Relaxed structures from a DFT study of interstitial H near the interface of Hf0.5Zr0.5O2/SiO2 on Si(001)

They can include metastable forms and reference structures, such as a clean host or a free molecule. Learned potentials proposed many of the starting structures, and made any amorphous part.

A periodic cell (H5Hf17O130Si122Zr16, charge +1), relaxed in r2SCAN:
290
Lattice="10.8885 0 0 0 10.8885 0 1.0861 -0.355 38.0228" pbc="T T T"
O 2.847 2.748 0.162
O 8.306 8.151 0.221
Si 9.46 9.296 0.242
Si 4.017 3.882 0.27
Si 1.583 1.748 0.402
Si 2.009 7.072 0.352
Si 4.107 9.416 0.396
Si 7.506 1.823 0.541
Si 7.204 6.988 0.48
Si 9.184 3.603 0.58
Si 0.249 8.175 1.522
Si 2.828 0.073 1.614
Si 5.67 2.806 1.632
Si 8.483 0.058 1.716
Si 3.008 5.486 1.727
Si 5.63 8.215 1.728
Si 8.32 5.404 1.792
Si 0.09 2.784 1.852
Si 4.275 1.405 2.961
Si 9.805 6.816 2.97
Si 1.524 9.552 2.987
Si 7.025 9.601 3.018
Si 6.927 4.115 3.136
Si 1.546 4.167 3.072
Si 4.332 6.835 3.11
Si 9.786 1.324 3.202
Si 8.424 8.197 4.329
Si 5.628 0.05 4.375
Si 2.926 2.759 4.384
Si 2.907 8.214 4.387
Si 0.252 -0.031 4.504
Si 8.337 2.745 4.469
Si 0.193 5.512 4.465
Si 5.632 5.469 4.505
Si 7.018 6.901 5.699
Si 1.58 1.414 5.791
Si 6.984 1.361 5.783
Si 4.258 4.095 5.807
Si 9.7 4.142 5.801
Si 1.584 6.855 5.784
Si 9.737 9.505 5.797
Si 4.258 9.594 5.752
Si 8.367 -0.002 7.128
Si 5.633 2.715 7.139
Si 5.652 8.223 7.102
Si 2.93 0.054 7.181
Si 11.073 2.775 7.171
Si 2.923 5.481 7.151
Si 0.229 8.172 7.162
Si 8.214 5.635 7.372
H 7.215 6.578 8.147
Si 9.741 1.34 8.494
Si 4.333 1.367 8.543
Si 1.596 4.107 8.514
Si 4.348 6.8 8.482
Si 1.597 9.518 8.513
Si 7.05 9.513 8.501
Si 6.991 3.989 8.555
Si 9.836 6.831 8.59
Si 5.72 0 9.883
Si 11.083 -0.038 9.857
Si 8.374 2.657 9.895
Si 2.982 2.773 9.868
Si 5.672 5.412 9.894
Si 11.147 5.429 9.924
Si 2.989 8.162 9.867
Si 8.41 8.169 9.913
Si 1.578 1.374 11.096
Si 9.696 4.08 11.215
Si 1.621 6.82 11.247
Si 7.018 6.798 11.238
Si 4.372 9.525 11.213
Si 7.037 1.331 11.324
Si 4.323 4.107 11.312
Si 9.716 9.545 11.304
Si 2.982 0.078 12.434
Si 11.075 2.651 12.463
Si 8.354 5.45 12.618
Si 11.128 8.17 12.604
Si 8.344 -0.044 12.748
Si 5.692 2.722 12.688
Si 2.977 5.513 12.654
Si 5.7 8.173 12.651
Si 1.538 4.035 13.744
Si 1.685 9.596 13.775
Si 4.299 1.302 13.96
Si 9.804 1.324 13.964
Si 9.757 6.808 13.959
Si 7.026 4.105 14.068
Si 4.276 6.919 14.074
Si 7.016 9.466 14.186
Si 2.641 2.512 15.101
Si 10.957 5.18 15.116
Si 0.576 0.174 15.204
Si 8.745 2.96 15.24
Si 3.294 8.769 15.262
Si 5.114 10.396 15.278
Si 5.862 5.76 15.351
Si 8.262 7.836 15.494
O 1.588 1.381 15.633
O 9.856 4.086 15.71
O 7.089 6.743 15.789
H 0.871 5.811 16.185
O 3.073 3.33 16.43
O 8.198 2.18 16.562
O 11.219 10.236 16.595
H 5.401 -0.059 16.674
O 5.096 5.433 16.746
O 2.505 8.641 16.718
O 8.933 8.109 16.966
Si 1.302 9.354 17.58
O 6.499 3.6 17.872
Si 2.599 3.381 17.983
O 10.037 5.917 17.982
Si 7.863 2.742 18.05
O 1.075 3.981 18.079
Si 5.316 4.668 18.151
Si 9.796 7.505 18.219
O 11.24 8.237 18.254
O 9.236 3.485 18.533
O 2.677 1.895 18.583
O 3.836 4.207 18.659
Si 10.514 4.51 18.66
O 1.989 10.258 18.725
O 7.409 1.557 19.02
O 5.939 5.598 19.316
Si 2.079 0.763 19.559
O 9.001 7.742 19.634
O 0.574 1.269 19.916
O 6.644 10.109 20
O 10.759 4.787 20.221
Si 7.52 0.574 20.288
O 9.12 0.281 20.426
Si 6.387 5.233 20.834
O 2.949 0.599 20.901
Si 10.379 1.042 21.071
O 7.841 4.591 21.085
Si 9.212 8.027 21.227
Hf 5.999 8.839 21.346
O 5.306 4.182 21.471
O 6.373 6.709 21.525
O 10.411 8.981 21.529
O 7.092 1.227 21.69
O 3.278 5.772 21.702
Zr 9.741 4.495 21.838
O 10.03 2.434 21.897
O 4.146 8.258 21.927
O 7.878 8.625 22.049
O 9.354 6.635 22.102
O 2.874 3.156 22.196
Si 3.911 4.379 22.234
O 1.553 7.685 22.187
O 11.005 0.295 22.369
Si 3.026 7.194 22.413
O 5.395 10.311 22.612
Hf 3.167 1.06 22.816
Zr 0.686 9.237 23.138
O 11.319 4.816 23.172
O 2.573 9.986 23.308
Zr 7.602 6.671 23.369
Hf 6.59 0.875 23.583
O 4.911 1.972 23.619
O 1.599 1.828 23.759
O 3.854 4.608 23.893
O 6.475 5.042 23.851
Hf 10.438 1.562 23.977
O 8.419 1.993 24.034
O 8.873 4.892 23.959
O 3.348 7.211 24.087
O 5.884 7.64 24.085
Hf 1.86 3.838 24.209
Zr 4.433 9.218 24.166
O 11.485 7.843 24.715
Zr 10.444 6.034 24.785
O 8.741 7.481 24.839
O 10.628 10.648 24.79
O 6.255 10.167 24.926
Hf 5.044 5.95 25.022
O 3.718 0.344 25.103
Zr 7.526 3.637 25.061
O 10.996 3.095 25.293
O 1.406 5.483 25.509
O 6.591 1.695 25.59
Zr 4.549 2.232 25.79
O 2.704 3.028 25.95
O 5.597 4.049 25.967
Hf 2.155 7.329 26.062
O 3.713 8.775 26.084
O 6.716 6.288 26.358
O 3.778 6.055 26.564
O 8.629 9.758 26.587
O 9.791 6.001 26.665
Zr 6.826 -0.244 26.812
Hf 8.307 7.595 26.841
Hf 10.531 10.453 26.835
O 1.46 0.798 26.917
O 1.267 9.13 26.926
O 8.002 3.757 26.97
Zr 3.025 10.484 26.962
O 9.934 1.482 27.107
Hf 0.922 2.736 27.195
O 4.718 0.883 27.403
O 6.52 8.795 27.623
Zr 6.495 4.933 27.938
O 1.884 6.873 28.102
O 9.958 7.927 28.111
O 7.29 1.138 28.248
O 10.393 3.93 28.268
O 2.239 3.761 28.391
Hf 8.879 2.514 28.457
O 4.9 3.644 28.472
Zr 3.349 5.473 28.549
O 8.022 6.18 28.609
Hf 9.953 5.868 28.824
O 5.207 6.4 28.921
O 2.77 9.704 28.947
O 10.604 10.342 28.932
Zr 11.709 8.521 29.051
Zr 5.608 1.882 29.263
O 0.9 1.869 29.433
O 7.287 3.472 29.472
Hf 5.774 8.327 29.456
O 5.407 10.462 29.714
O 3.726 1.496 29.962
O 11.067 6.936 30.208
Hf 2.345 2.953 30.277
O 9.243 1.884 30.356
O 2.907 5.091 30.451
O 7.379 8.197 30.458
Hf 3.605 10.357 30.586
Zr 10.876 0.493 30.666
O 9.534 4.684 30.807
O 4.412 8.466 30.972
O 0.905 9.369 30.977
O 5.829 2.52 31.327
Zr 7.907 3.256 31.481
O 1.968 0.87 31.687
O 1.035 3.69 31.72
Si 10.565 4.515 32.027
Si 7.703 8.422 32.021
O 3.479 3.362 32.163
O 7.073 4.968 32.159
Hf 11.155 7.868 32.213
O 2.388 7.221 32.338
O 9.165 7.87 32.302
O 9.872 0.122 32.393
O 7.451 9.974 32.379
Zr 2.503 5.183 32.544
Si 4.822 2.604 32.602
O 7.782 1.724 32.738
O 11.211 5.82 32.714
O 3.218 9.846 32.776
O 6.497 7.619 32.859
Si 8.389 0.26 33.011
O 4.274 1.124 33.01
O 4.728 5.96 33.048
Hf 4.057 7.963 33.023
Si 2.759 0.483 33.073
O 9.755 3.603 33.144
Si 6.374 5.966 33.183
O 5.43 3.34 33.932
O 11.207 8.725 34.012
O 1.932 0.783 34.398
O 2.418 5.223 34.517
O 8.227 0.07 34.636
O 7.188 5.852 34.598
Si 9.978 3.449 34.795
O 3.41 7.646 34.899
O 11.501 2.892 35.152
O 8.789 2.521 35.345
O 9.263 7.481 35.339
O 3.476 2.562 35.429
O 9.639 4.921 35.368
Si 10.758 8.158 35.438
Si 1.949 1.967 35.511
Si 5.101 2.826 35.452
Si 8.492 6.072 35.546
Si 2.44 6.488 35.52
Si 7.799 1.261 35.634
O 6.19 1.607 35.631
O 11.827 7.015 35.854
O 5.417 3.844 36.698
O 10.794 9.258 36.677
O 1.855 1.288 36.99
O 2.883 5.912 36.986
O 8.153 0.794 37.139
O 7.877 6.009 37.058
H 5.839 9.641 37.214
H 10.787 3.682 37.291
O 4.115 7.921 37.958

A periodic cell (H5Hf17O130Si122Zr16, charge +1), relaxed in r2SCAN:
290
Lattice="10.8885 0 0 0 10.8885 0 1.0861 -0.355 38.0228" pbc="T T T"
O 2.851 2.774 0.151
O 8.309 8.138 0.21
Si 9.459 9.287 0.239
Si 4.046 3.882 0.264
Si 1.598 1.762 0.391
Si 2.013 7.067 0.357
Si 4.121 9.406 0.399
Si 7.201 6.983 0.477
Si 7.519 1.813 0.551
Si 9.194 3.594 0.586
Si 0.246 8.167 1.514
Si 2.846 0.092 1.573
Si 5.684 2.802 1.638
Si 8.494 0.038 1.703
Si 3.042 5.486 1.705
Si 5.641 8.209 1.735
Si 0.109 2.777 1.844
Si 8.306 5.394 1.777
Si 1.522 9.591 2.94
Si 4.285 1.396 2.963
Si 1.586 4.168 3.05
Si 9.775 6.818 2.963
Si 7.043 9.589 3.034
Si 4.345 6.819 3.121
Si 9.785 1.317 3.186
Si 6.927 4.123 3.152
Si 2.935 8.282 4.311
Si 5.642 0.04 4.377
Si 2.935 2.742 4.373
Si 8.35 2.721 4.435
Si 0.178 5.463 4.39
Si 8.411 8.181 4.361
Si 0.263 -0.029 4.481
Si 5.656 5.493 4.538
Si 1.368 7.069 5.56
Si 1.622 1.375 5.788
Si 7.012 1.354 5.783
Si 4.328 4.025 5.791
Si 9.732 4.093 5.787
Si 7.08 6.846 5.808
Si 9.738 9.521 5.787
Si 4.299 9.562 5.771
H 2.508 6.286 6.337
Si 8.38 0.001 7.126
Si 0.22 2.718 7.128
Si 5.686 8.199 7.137
Si 2.97 0.032 7.168
Si 5.692 2.7 7.163
Si 8.403 5.456 7.175
Si 11.072 8.205 7.205
Si 3.142 5.259 7.372
Si 4.336 1.379 8.544
Si 9.737 1.358 8.497
Si 1.53 4.077 8.549
Si 7.03 4.08 8.521
Si 1.606 9.539 8.517
Si 7.045 9.552 8.521
Si 4.38 6.835 8.574
Si 9.75 6.803 8.558
Si 5.714 0.027 9.893
Si 11.081 -0.022 9.853
Si 8.375 2.705 9.879
Si 2.984 2.775 9.877
Si 5.707 5.435 9.923
Si 11.107 5.458 9.925
Si 2.967 8.183 9.891
Si 8.386 8.183 9.903
Si 1.582 1.372 11.11
Si 9.703 4.082 11.232
Si 4.379 9.538 11.228
Si 7.048 1.361 11.315
Si 4.341 4.106 11.313
Si 1.607 6.823 11.253
Si 7.032 6.822 11.274
Si 9.727 9.539 11.295
Si 2.993 0.084 12.438
Si 11.083 2.655 12.468
Si 2.987 5.517 12.64
Si 8.37 5.458 12.625
Si 11.129 8.176 12.612
Si 8.349 -0.036 12.726
Si 5.702 2.727 12.696
Si 5.702 8.185 12.665
Si 1.552 4.041 13.742
Si 1.689 9.609 13.78
Si 4.303 1.31 13.969
Si 9.803 1.325 13.963
Si 9.762 6.818 13.974
Si 7.032 4.122 14.074
Si 4.273 6.925 14.079
Si 7.022 9.486 14.188
Si 2.646 2.519 15.101
Si 10.969 5.184 15.115
Si 0.575 0.183 15.202
Si 8.749 2.966 15.233
Si 3.296 8.775 15.261
Si 5.116 10.401 15.282
Si 5.862 5.771 15.351
Si 8.261 7.852 15.494
O 1.585 1.392 15.63
O 9.871 4.083 15.702
O 7.079 6.768 15.785
H 0.885 5.809 16.186
O 3.076 3.337 16.431
O 8.199 2.188 16.555
O 11.219 10.245 16.594
H 5.395 -0.051 16.679
O 5.102 5.437 16.747
O 2.503 8.648 16.716
O 8.931 8.12 16.968
Si 1.302 9.362 17.578
O 6.495 3.596 17.875
Si 7.865 2.745 18.046
Si 2.6 3.389 17.984
O 10.038 5.925 17.976
O 1.076 3.988 18.078
Si 5.318 4.671 18.152
Si 9.797 7.512 18.218
O 11.24 8.245 18.252
O 9.236 3.493 18.527
O 2.679 1.902 18.584
O 3.836 4.216 18.66
Si 10.514 4.517 18.657
O 1.991 10.265 18.722
O 7.421 1.554 19.012
O 5.945 5.6 19.314
Si 2.081 0.769 19.558
O 9.004 7.745 19.634
O 0.575 1.273 19.914
O 6.648 10.111 19.997
O 10.757 4.794 20.218
Si 7.524 0.576 20.286
O 9.123 0.282 20.43
Si 6.391 5.235 20.834
O 2.952 0.603 20.899
Si 10.382 1.045 21.071
O 7.845 4.593 21.086
Si 9.216 8.03 21.228
Hf 6.003 8.841 21.343
O 5.308 4.184 21.468
O 6.377 6.712 21.524
O 10.414 8.984 21.53
O 7.091 1.234 21.685
O 3.282 5.775 21.7
Zr 9.745 4.498 21.838
O 10.034 2.437 21.897
O 4.151 8.26 21.926
O 7.881 8.628 22.048
O 9.357 6.638 22.101
O 2.877 3.159 22.194
Si 3.914 4.382 22.232
O 1.557 7.688 22.186
O 11.011 0.298 22.368
Si 3.03 7.197 22.412
O 5.4 10.312 22.609
Hf 3.17 1.062 22.816
Zr 0.691 9.24 23.138
O 11.324 4.819 23.17
O 2.577 9.989 23.307
Zr 7.605 6.674 23.369
Hf 6.594 0.878 23.579
O 4.914 1.974 23.616
O 1.603 1.832 23.759
O 6.479 5.044 23.849
O 3.858 4.611 23.891
Hf 10.442 1.564 23.977
O 8.423 1.995 24.031
O 8.877 4.895 23.958
O 3.352 7.213 24.085
O 5.888 7.642 24.086
Hf 1.864 3.841 24.208
Zr 4.438 9.22 24.164
O 11.489 7.845 24.714
Zr 10.448 6.036 24.785
O 8.746 7.484 24.838
O 10.633 10.649 24.789
O 6.259 10.17 24.923
Hf 5.048 5.951 25.022
O 3.722 0.347 25.101
Zr 7.53 3.639 25.06
O 11 3.098 25.292
O 1.411 5.486 25.508
O 6.594 1.697 25.586
Zr 4.553 2.233 25.788
O 2.708 3.03 25.949
O 5.601 4.051 25.966
Hf 2.16 7.331 26.061
O 3.717 8.777 26.082
O 6.721 6.288 26.357
O 3.782 6.057 26.563
O 8.633 9.759 26.586
O 9.796 6.002 26.664
Zr 6.83 -0.243 26.81
Hf 8.311 7.597 26.841
Hf 10.535 10.454 26.834
O 1.464 0.8 26.915
O 1.271 9.132 26.925
O 8.007 3.758 26.968
Zr 3.029 10.486 26.961
O 9.938 1.484 27.105
Hf 0.926 2.738 27.195
O 4.723 0.884 27.401
O 6.525 8.796 27.622
Zr 6.5 4.935 27.937
O 1.889 6.875 28.101
O 9.962 7.928 28.111
O 7.295 1.139 28.245
O 10.397 3.931 28.266
O 2.244 3.763 28.389
Hf 8.884 2.516 28.455
O 4.905 3.646 28.47
Zr 3.354 5.475 28.549
O 8.026 6.183 28.609
Hf 9.957 5.869 28.824
O 5.212 6.402 28.92
O 2.774 9.706 28.946
O 10.609 10.344 28.931
Zr 11.713 8.522 29.05
Zr 5.613 1.883 29.26
O 0.904 1.871 29.431
O 7.293 3.473 29.47
Hf 5.78 8.329 29.456
O 5.412 10.463 29.711
O 3.731 1.498 29.958
O 11.072 6.936 30.207
Hf 2.35 2.954 30.276
O 9.247 1.885 30.355
O 2.91 5.092 30.45
O 7.385 8.203 30.457
Hf 3.611 10.358 30.585
Zr 10.882 0.494 30.664
O 9.54 4.683 30.806
O 4.417 8.468 30.971
O 0.909 9.369 30.976
O 5.837 2.518 31.324
Zr 7.914 3.255 31.48
O 1.975 0.87 31.682
O 1.041 3.689 31.721
Si 10.572 4.515 32.027
Si 7.709 8.423 32.021
O 3.487 3.362 32.16
O 7.077 4.969 32.152
Hf 11.16 7.867 32.212
O 2.393 7.221 32.338
O 9.17 7.869 32.3
O 9.879 0.123 32.392
O 7.458 9.974 32.384
Zr 2.509 5.184 32.544
Si 4.83 2.604 32.599
O 7.79 1.724 32.739
O 11.217 5.82 32.712
O 3.222 9.846 32.776
O 6.501 7.619 32.855
Si 8.397 0.261 33.014
O 4.281 1.123 33.005
O 4.732 5.96 33.045
Hf 4.061 7.964 33.023
Si 2.765 0.485 33.07
O 9.759 3.606 33.144
Si 6.379 5.966 33.177
O 5.442 3.339 33.926
O 11.212 8.723 34.011
O 1.938 0.793 34.393
O 2.426 5.223 34.517
O 8.24 0.071 34.64
O 7.192 5.85 34.592
Si 9.984 3.453 34.795
O 3.416 7.645 34.9
O 11.51 2.901 35.148
O 8.799 2.52 35.347
O 9.266 7.48 35.336
O 3.488 2.568 35.424
Si 5.114 2.826 35.447
O 9.642 4.922 35.37
Si 10.762 8.155 35.436
Si 1.959 1.978 35.505
Si 8.493 6.072 35.544
Si 2.446 6.487 35.521
Si 7.808 1.261 35.637
O 6.198 1.601 35.624
O 11.832 7.012 35.851
O 5.445 3.841 36.692
O 10.798 9.254 36.675
O 1.863 1.298 36.983
O 2.889 5.911 36.987
O 8.154 0.8 37.145
O 7.869 6.011 37.052
H 5.87 9.609 37.215
H 10.78 3.676 37.292
O 4.114 7.922 37.968

A periodic cell (H5Hf17O130Si122Zr16, charge +1), relaxed in r2SCAN:
290
Lattice="10.8885 0 0 0 10.8885 0 1.0861 -0.355 38.0228" pbc="T T T"
O 2.849 2.746 0.154
O 8.311 8.128 0.209
Si 9.458 9.28 0.242
Si 4.03 3.87 0.267
Si 1.587 1.743 0.399
Si 2.005 7.059 0.359
Si 4.105 9.403 0.4
Si 7.513 1.809 0.549
Si 7.197 6.978 0.478
Si 9.185 3.589 0.585
Si 0.241 8.16 1.522
Si 2.826 0.066 1.596
Si 5.677 2.797 1.632
Si 8.488 0.033 1.7
Si 3.029 5.476 1.707
Si 5.632 8.208 1.727
Si 0.099 2.773 1.842
Si 8.304 5.391 1.778
Si 4.272 1.396 2.952
Si 9.777 6.807 2.97
Si 1.528 9.544 2.978
Si 7.035 9.586 3.029
Si 6.931 4.109 3.146
Si 1.561 4.169 3.053
Si 4.343 6.816 3.112
Si 9.784 1.305 3.185
Si 5.634 0.053 4.359
Si 2.928 2.748 4.359
Si 8.35 2.715 4.435
Si 0.195 5.494 4.41
Si 2.911 8.202 4.364
Si 8.407 8.179 4.351
Si 0.259 -0.043 4.482
Si 5.647 5.478 4.515
Si 1.532 6.869 5.739
Si 4.276 9.578 5.73
Si 1.608 1.385 5.777
Si 6.98 1.375 5.779
Si 4.259 4.09 5.783
Si 9.735 4.099 5.77
Si 7.067 6.836 5.784
Si 9.731 9.511 5.785
Si 8.365 0.008 7.112
Si 0.219 2.735 7.131
Si 5.626 2.732 7.14
Si 2.847 5.453 7.07
Si 5.703 8.251 7.084
Si 2.951 0.034 7.154
Si 8.405 5.467 7.162
Si 11.086 8.173 7.157
Si 4.081 7.035 8.262
Si 4.32 1.376 8.531
Si 9.733 1.357 8.481
Si 7.058 4.035 8.481
Si 1.562 4.115 8.51
Si 9.758 6.811 8.543
Si 1.548 9.562 8.491
Si 7.042 9.562 8.522
H 4.836 6.018 9.229
Si 2.966 2.776 9.848
Si 5.703 0.032 9.884
Si 11.057 -0.011 9.85
Si 8.382 2.682 9.878
Si 11.1 5.442 9.9
Si 2.907 8.237 9.885
Si 8.39 8.182 9.884
Si 5.885 5.22 10.115
Si 1.576 1.376 11.101
Si 9.702 4.077 11.223
Si 1.595 6.806 11.233
Si 4.373 9.54 11.216
Si 7.044 1.346 11.315
Si 7.054 6.848 11.299
Si 9.723 9.532 11.294
Si 4.311 4.026 11.368
Si 2.983 0.079 12.434
Si 11.076 2.648 12.466
Si 8.377 5.443 12.636
Si 2.981 5.515 12.635
Si 11.131 8.165 12.605
Si 8.344 -0.049 12.727
Si 5.708 2.682 12.735
Si 5.679 8.183 12.669
Si 1.548 4.034 13.74
Si 1.684 9.601 13.778
Si 4.292 1.278 13.991
Si 9.796 1.317 13.961
Si 9.767 6.812 13.98
Si 7.029 4.11 14.084
Si 4.263 6.912 14.083
Si 7.014 9.476 14.191
Si 2.639 2.511 15.105
Si 10.97 5.175 15.12
Si 0.567 0.174 15.2
Si 8.75 2.956 15.24
Si 3.283 8.76 15.265
Si 5.108 10.374 15.299
Si 5.856 5.76 15.354
Si 8.257 7.842 15.495
O 1.571 1.389 15.628
O 9.874 4.073 15.704
O 7.075 6.757 15.779
H 0.886 5.801 16.191
O 3.064 3.332 16.434
O 8.198 2.179 16.56
O 11.212 10.236 16.592
H 5.391 -0.082 16.697
O 5.095 5.432 16.75
O 2.489 8.632 16.716
O 8.921 8.111 16.969
Si 1.292 9.354 17.58
O 6.488 3.588 17.869
Si 2.591 3.382 17.989
O 10.031 5.918 17.976
Si 7.857 2.738 18.05
O 1.068 3.981 18.081
Si 5.313 4.663 18.154
Si 9.787 7.505 18.222
O 11.228 8.24 18.255
O 9.228 3.488 18.528
O 2.671 1.895 18.586
O 3.83 4.209 18.66
Si 10.507 4.512 18.661
O 1.987 10.26 18.718
O 7.409 1.548 19.015
O 5.942 5.591 19.315
Si 2.075 0.761 19.561
O 8.992 7.737 19.636
O 0.569 1.262 19.916
O 6.64 10.104 20
O 10.75 4.791 20.22
Si 7.516 0.568 20.289
O 9.116 0.276 20.427
Si 6.388 5.229 20.837
O 2.947 0.593 20.901
Si 10.374 1.037 21.073
O 7.841 4.585 21.085
Si 9.21 8.024 21.229
Hf 5.997 8.835 21.35
O 5.304 4.178 21.469
O 6.375 6.706 21.523
O 10.412 8.975 21.523
O 7.087 1.225 21.689
O 3.277 5.767 21.701
Zr 9.739 4.491 21.843
O 10.029 2.431 21.896
O 4.145 8.253 21.922
O 9.351 6.632 22.102
O 7.878 8.625 22.052
O 2.875 3.15 22.195
Si 3.91 4.374 22.235
O 1.552 7.68 22.186
O 10.998 0.289 22.371
Si 3.025 7.19 22.412
O 5.389 10.309 22.612
Hf 3.168 1.054 22.819
Zr 0.684 9.231 23.138
O 11.32 4.811 23.171
O 2.57 9.98 23.307
Zr 7.602 6.669 23.373
Hf 6.589 0.871 23.584
O 4.911 1.97 23.62
O 1.597 1.822 23.757
O 6.475 5.039 23.848
O 3.853 4.605 23.892
Hf 10.437 1.555 23.982
O 8.418 1.989 24.032
O 8.873 4.888 23.958
O 3.348 7.208 24.085
O 5.883 7.638 24.083
Hf 1.86 3.832 24.21
Zr 4.431 9.215 24.168
O 11.485 7.837 24.715
Zr 10.444 6.028 24.789
O 8.743 7.477 24.84
O 10.628 10.641 24.791
O 6.255 10.162 24.925
Hf 5.044 5.945 25.022
O 3.718 0.339 25.099
Zr 7.524 3.633 25.061
O 10.997 3.09 25.293
O 1.407 5.478 25.509
O 6.591 1.69 25.589
Zr 4.55 2.226 25.793
O 2.704 3.021 25.949
O 5.596 4.044 25.963
Hf 2.156 7.323 26.063
O 3.713 8.77 26.085
O 6.717 6.281 26.355
O 3.778 6.05 26.562
O 8.627 9.752 26.588
O 9.792 5.994 26.666
Hf 8.307 7.59 26.844
Hf 10.53 10.446 26.837
Zr 6.823 10.637 26.814
O 1.46 0.792 26.915
O 1.267 9.124 26.926
O 8.003 3.751 26.967
Zr 3.023 10.477 26.964
O 9.934 1.476 27.105
Hf 0.922 2.729 27.198
O 4.72 0.873 27.401
O 6.52 8.786 27.623
Zr 6.496 4.926 27.938
O 1.886 6.868 28.101
O 9.957 7.92 28.112
O 7.291 1.131 28.247
O 10.393 3.924 28.267
O 2.241 3.754 28.389
Hf 8.88 2.508 28.457
O 4.902 3.634 28.465
Zr 3.349 5.467 28.55
O 8.021 6.175 28.608
Hf 9.953 5.861 28.828
O 5.209 6.392 28.92
O 2.769 9.7 28.947
O 10.604 10.336 28.932
Zr 11.709 8.514 29.053
Zr 5.61 1.875 29.264
O 0.9 1.864 29.429
O 7.288 3.466 29.47
Hf 5.775 8.319 29.458
O 5.409 10.455 29.712
O 3.727 1.49 29.958
O 11.069 6.927 30.207
Hf 2.345 2.946 30.277
O 9.244 1.878 30.355
O 2.908 5.083 30.45
O 7.38 8.192 30.457
Hf 3.608 10.351 30.587
Zr 10.878 0.486 30.666
O 9.536 4.677 30.806
O 4.412 8.46 30.97
O 0.903 9.361 30.977
O 5.831 2.512 31.324
Zr 7.909 3.249 31.483
O 1.969 0.863 31.682
O 1.036 3.682 31.72
Si 10.566 4.508 32.028
Si 7.704 8.414 32.022
O 3.481 3.354 32.16
O 7.07 4.961 32.152
Hf 11.156 7.86 32.216
O 2.388 7.213 32.338
O 9.165 7.86 32.299
O 9.873 0.115 32.391
O 7.454 9.966 32.382
Zr 2.505 5.176 32.547
Si 4.823 2.596 32.6
O 7.784 1.715 32.736
O 11.213 5.813 32.713
O 3.216 9.838 32.774
O 6.496 7.611 32.856
Si 8.391 0.252 33.013
O 4.275 1.114 33.002
O 4.727 5.953 33.045
Hf 4.056 7.956 33.026
Si 2.758 0.476 33.071
O 9.753 3.598 33.143
Si 6.373 5.958 33.179
O 5.434 3.33 33.928
O 11.205 8.718 34.012
O 1.931 0.78 34.394
O 2.422 5.214 34.517
O 8.233 0.063 34.638
O 7.188 5.842 34.592
Si 9.977 3.443 34.796
O 3.409 7.636 34.899
O 11.502 2.888 35.148
O 8.789 2.513 35.343
O 9.26 7.473 35.334
O 3.479 2.556 35.422
Si 5.105 2.815 35.45
O 9.637 4.914 35.368
Si 10.756 8.149 35.438
Si 1.951 1.963 35.509
Si 8.488 6.065 35.546
Si 2.439 6.478 35.523
Si 7.8 1.253 35.636
O 6.19 1.592 35.622
O 11.824 7.003 35.846
O 5.43 3.831 36.694
O 10.795 9.246 36.676
O 1.858 1.282 36.985
O 2.879 5.903 36.988
O 8.15 0.792 37.142
O 7.866 6.004 37.053
H 5.844 9.619 37.216
H 10.773 3.667 37.289
O 4.105 7.913 37.962
